Relaxed structures: I4mm BaSrTi2O6(110) [perovskite (100)] on F-43m AlP(100)

1 cell of BaSrTi2O6(110) on 2 of AlP(100), with [1-1-1] along [001]; the film is strained by −2.0% and −2.5% in the plane and +3.1% along its normal. The learned potential PET-MAD placed the film on the substrate, for up to three pairs of terminations. DFT then relaxed up to 6 Å on each side of the interface, with the rest of the substrate held and the rest of the film rigid, and the same atoms of each slab alone.

The interface (14 Al, 5 Ba, 30 O, 14 P, 5 Sr and 10 Ti atoms), relaxed in r2SCAN+rVV10:
78
Lattice="3.8633 3.8633 0 -3.8633 3.8633 0 0 0 50.4" pbc="T T F"
P -1.929 3.616 6.59
P 1.932 4.116 6.59
Al -1.928 5.798 6.618
Al -3.862 3.863 7.998
Al 0 3.86 8
P 0.017 1.929 9.391
P -0.017 5.794 9.388
Al 1.932 5.794 10.74
Al -1.929 5.796 10.765
P -1.932 3.863 12.117
P 1.932 3.863 12.117
Al 0 0 13.483
Al 0 3.863 13.483
P 0 1.932 14.849
P 0 5.795 14.849
Al -1.932 1.932 16.215
Al 1.932 1.932 16.215
P -1.932 3.863 17.581
P 1.932 3.863 17.581
Al 0 3.86 18.944
Al 0 0.003 18.957
P 0.001 1.942 20.325
P 0 5.784 20.311
Al -1.923 5.786 21.698
Al 1.924 5.787 21.698
P -2.151 3.856 23.069
P 2.152 3.857 23.069
Al 0 3.813 23.738
O 0 3.932 25.489
O -1.876 1.986 25.798
O 1.877 1.986 25.795
Ti -2.031 4.054 25.77
Ti 2.033 4.053 25.769
O 0.001 0.063 25.88
Sr -0.001 2.063 27.689
O -1.849 3.917 27.72
O 1.851 3.912 27.72
Ba 0 5.873 27.705
O 0.004 0.108 29.667
O -1.953 2.007 29.73
O 1.966 2.007 29.742
Ti -1.932 3.946 29.727
O 0.004 3.922 29.745
Ti 1.923 3.948 29.726
Ba -0.003 2.004 31.716
O -1.93 3.928 31.714
O 1.939 3.943 31.715
Sr -0.01 5.861 31.716
O 1.965 1.999 33.735
Ti -1.95 3.941 33.75
O 0.018 3.933 33.744
Ti 1.913 3.941 33.749
O 0.018 0.071 33.753
O -1.901 1.999 33.761
Sr -0.01 1.998 35.782
O -1.925 3.943 35.781
O 1.934 3.928 35.781
Ba -0.002 5.868 35.782
O 0.018 0.07 37.811
O -1.898 1.999 37.801
O 1.963 1.998 37.827
Ti -1.95 3.941 37.815
O 0.018 3.934 37.819
Ti 1.913 3.941 37.816
Ba 0 2.004 39.777
O -1.929 3.927 39.796
O 1.942 3.937 39.796
Sr -0.007 5.868 39.773
O 0.007 0.064 41.833
O -1.927 2.001 41.832
O 1.943 2.001 41.829
O 0.007 3.937 41.827
Ti -1.937 3.935 41.854
Ti 1.927 3.936 41.854
Sr 0 2.005 43.54
O -1.922 3.931 43.784
O 1.934 3.932 43.783
Ba 0.001 5.867 43.828

The strained slab of I4mm BaSrTi2O6(110) [perovskite (100)] alone (5 Ba, 30 O, 5 Sr and 10 Ti atoms), relaxed in r2SCAN+rVV10:
50
Lattice="3.8633 3.8633 0 -3.8633 3.8633 0 0 0 32" pbc="T T F"
O 0.039 0.054 6.955
O -1.875 1.966 6.968
O 1.956 1.967 6.951
O 0.04 3.88 6.962
Ti -1.968 3.972 7.068
Ti 1.897 3.967 7.069
Sr -0.011 2.012 8.813
O -1.924 3.934 8.948
O 1.94 3.924 8.949
Ba -0.002 5.869 8.896
O -1.915 2 10.948
O 0.011 0.06 10.961
O 1.948 2 10.968
Ti -1.944 3.937 10.972
O 0.011 3.939 10.961
Ti 1.921 3.938 10.972
Ba -0.002 2.004 12.946
O -1.929 3.927 12.945
O 1.939 3.943 12.945
Sr -0.009 5.861 12.946
O 0.018 0.071 14.983
O -1.9 1.998 14.992
O 1.965 1.998 14.966
Ti -1.95 3.94 14.98
O 0.018 3.933 14.975
Ti 1.913 3.94 14.98
Sr -0.009 1.998 17.013
O -1.925 3.943 17.012
O 1.934 3.927 17.011
Ba -0.002 5.867 17.012
O 0.018 0.07 19.041
O -1.898 1.998 19.032
Ti -1.95 3.94 19.046
O 0.018 3.934 19.05
Ti 1.913 3.94 19.046
O 1.963 1.998 19.058
Ba 0.001 2.003 21.008
O -1.929 3.926 21.026
O 1.943 3.936 21.026
Sr -0.007 5.868 21.003
O 0.007 0.064 23.064
O -1.926 2 23.063
O 1.944 2 23.06
Ti -1.936 3.934 23.085
O 0.007 3.937 23.057
Ti 1.927 3.936 23.084
Sr 0.001 2.005 24.771
O -1.922 3.93 25.014
O 1.934 3.932 25.014
Ba 0.001 5.866 25.059

The interface (14 Al, 5 Ba, 30 O, 14 P, 5 Sr and 10 Ti atoms), relaxed in r2SCAN+rVV10:
78
Lattice="3.8633 3.8633 0 -3.8633 3.8633 0 0 0 51.2" pbc="T T F"
P -1.929 3.616 6.891
P 1.932 4.116 6.891
Al -1.928 5.798 6.919
Al -3.862 3.863 8.299
Al 0 3.86 8.301
P 0.017 1.929 9.691
P -0.017 5.794 9.689
Al 1.932 5.794 11.041
Al -1.929 5.796 11.066
P -1.932 3.863 12.418
P 1.932 3.863 12.418
Al 0 0 13.784
Al 0 3.863 13.784
P 0 1.932 15.15
P 0 5.795 15.15
Al -1.932 1.932 16.516
Al 1.932 1.932 16.516
P -1.932 3.863 17.882
P 1.932 3.863 17.882
Al 0 3.865 19.249
Al 0 0.001 19.253
P -0.007 1.936 20.617
P 0.008 5.794 20.619
Al -1.93 1.934 22.004
Al 1.931 1.935 21.973
P 2.121 3.843 23.396
P -2.12 3.889 23.392
Al 0 3.879 24.167
O -0.001 3.892 25.944
Ba -1.932 1.954 26.138
O 0.002 0.024 26.344
Sr 1.934 1.955 26.304
Ti 0 0.025 28.127
O 0.013 1.987 28.172
O -1.903 3.88 28.203
O 1.908 3.9 28.206
O -0.004 5.792 28.181
Ti -0.001 3.887 28.312
Sr -1.939 1.959 30.239
Ba 1.931 1.959 30.237
O -0.001 3.881 30.212
O 0.008 0.03 30.28
Ti -0.02 0.033 32.234
O 0.03 1.954 32.246
O -1.915 3.89 32.238
Ti -0.02 3.896 32.235
O 1.948 3.889 32.23
O 0.032 5.817 32.22
O 0.001 0.02 34.266
Ba -1.936 1.96 34.267
Sr 1.92 1.953 34.267
O 0.005 3.898 34.266
Ti -0.02 0.033 36.301
O 0.032 1.954 36.287
O -1.915 3.889 36.296
Ti -0.02 3.896 36.3
O 1.948 3.89 36.304
O 0.03 5.817 36.312
O 0.005 0.035 38.332
Sr -1.943 1.953 38.334
Ba 1.928 1.96 38.333
O 0.001 3.883 38.332
Ti -0.02 0.028 40.302
O 0.017 1.956 40.333
O -1.918 3.884 40.323
Ti -0.021 3.891 40.303
O 1.946 3.892 40.321
O 0.022 5.82 40.31
O 0.006 0.016 42.324
O 0.008 3.891 42.325
Ba -1.939 1.961 42.37
Sr 1.914 1.965 42.441
Ti -0.045 0.05 44.204
Ti -0.046 3.919 44.206
O 0.062 1.93 44.316
O 1.979 3.846 44.327
O -1.884 3.881 44.331
O 0.03 5.795 44.334

The strained slab of I4mm BaSrTi2O6(110) [perovskite (100)] alone (5 Ba, 30 O, 5 Sr and 10 Ti atoms), relaxed in r2SCAN+rVV10:
50
Lattice="3.8633 3.8633 0 -3.8633 3.8633 0 0 0 32" pbc="T T F"
Ba -1.928 1.962 6.939
O 0.002 0.028 6.983
O 0.004 3.898 6.983
Sr 1.937 1.962 7.229
Ti 0.002 0.03 8.915
O 0.001 1.964 8.937
O -1.927 3.891 8.94
Ti 0.002 3.893 8.915
O 1.936 3.902 8.943
O 0.011 5.827 8.946
O 0.007 0.037 10.968
Sr -1.936 1.964 10.993
Ba 1.933 1.965 10.991
O 0.002 3.887 10.968
O 0.033 5.823 12.942
Ti -0.019 0.039 12.956
O 0.031 1.96 12.968
O -1.914 3.896 12.959
Ti -0.019 3.902 12.956
O 1.949 3.895 12.951
O 0.002 0.026 14.987
Ba -1.934 1.966 14.988
Sr 1.922 1.959 14.989
O 0.007 3.904 14.988
Ti -0.019 0.039 17.022
O 0.033 1.96 17.008
O -1.914 3.895 17.017
Ti -0.019 3.902 17.022
O 1.949 3.896 17.026
O 0.031 5.823 17.034
O 0.007 0.041 19.054
Sr -1.942 1.959 19.055
Ba 1.929 1.966 19.055
O 0.002 3.889 19.053
Ti -0.019 0.034 21.024
O -1.917 3.89 21.045
Ti -0.02 3.897 21.024
O 1.947 3.897 21.042
O 0.023 5.826 21.032
O 0.018 1.962 21.054
O 0.007 0.022 23.046
O 0.009 3.897 23.046
Ba -1.938 1.967 23.091
Sr 1.915 1.971 23.163
Ti -0.043 0.056 24.926
Ti -0.044 3.925 24.927
O 0.063 1.936 25.038
O 1.981 3.852 25.048
O -1.883 3.887 25.052
O 0.031 5.801 25.055

The interface (14 Al, 5 Ba, 30 O, 14 P, 5 Sr and 10 Ti atoms), relaxed in r2SCAN+rVV10:
78
Lattice="3.8633 3.8633 0 -3.8633 3.8633 0 0 0 51.84" pbc="T T F"
P -1.93 3.85 6.692
Al -3.37 3.862 8.384
Al -0.495 3.865 8.388
P 0.002 1.931 9.656
P -0.004 5.797 9.659
Al 1.932 1.963 11.039
Al 1.933 5.763 11.035
P -1.931 3.861 12.376
P 1.931 3.864 12.415
Al 0 0 13.756
Al 0 3.863 13.756
P 0 1.932 15.122
P 0 5.795 15.122
Al -1.932 1.932 16.488
Al 1.932 1.932 16.488
P -1.932 3.863 17.854
P 1.932 3.863 17.854
Al 0 0 19.22
Al 0 3.863 19.22
P -0.025 1.939 20.558
P 0.047 5.784 20.599
Al 1.916 1.939 21.876
Al -1.883 1.902 22.027
P -1.939 3.938 23.286
P 2.039 3.753 23.354
Al 0.059 4.246 24.587
Al -3.733 3.75 24.861
P -0.709 2.119 25.497
O -3.107 3.609 26.602
Ti 1.099 5.507 26.879
O 1.42 3.613 26.977
Ti 1.275 1.732 27.152
O -0.793 2.043 27.209
O -0.835 5.234 27.171
O 1.149 1.645 29.023
Ba 3.108 3.647 29.037
O 1.133 5.589 29.077
Sr -0.727 3.647 29.163
O 1.134 3.62 31.024
Ti 1.182 5.578 31.014
O -0.759 1.664 31.071
Ti 1.18 1.7 31.13
O -2.661 3.642 31.054
O -0.775 5.603 31.079
O 1.171 1.694 33.065
Ba -0.765 3.634 33.066
Sr 3.091 3.628 33.066
O 1.176 5.573 33.065
O -0.745 1.701 35.103
Ti 1.151 1.708 35.1
O -2.663 3.629 35.111
O 1.202 3.629 35.085
O -0.745 5.564 35.094
Ti 1.15 5.571 35.099
O 1.176 1.71 37.131
Sr -0.772 3.628 37.132
Ba 3.098 3.634 37.132
O 1.171 5.558 37.131
O -0.745 1.7 39.161
Ti 1.15 1.708 39.166
O -2.661 3.629 39.151
O 1.2 3.629 39.178
O -0.745 5.565 39.169
Ti 1.15 5.571 39.166
O 1.172 1.693 41.146
Ba -0.762 3.634 41.127
Sr 3.094 3.635 41.123
O 1.18 5.567 41.146
O -0.756 1.694 43.184
Ti 1.164 1.701 43.204
O -2.689 3.631 43.183
O 1.181 3.631 43.179
O -0.756 5.567 43.177
Ti 1.164 5.566 43.204
Sr -0.762 3.636 44.89
O 1.178 1.697 45.134
O 1.171 5.562 45.133
Ba 3.102 3.634 45.178
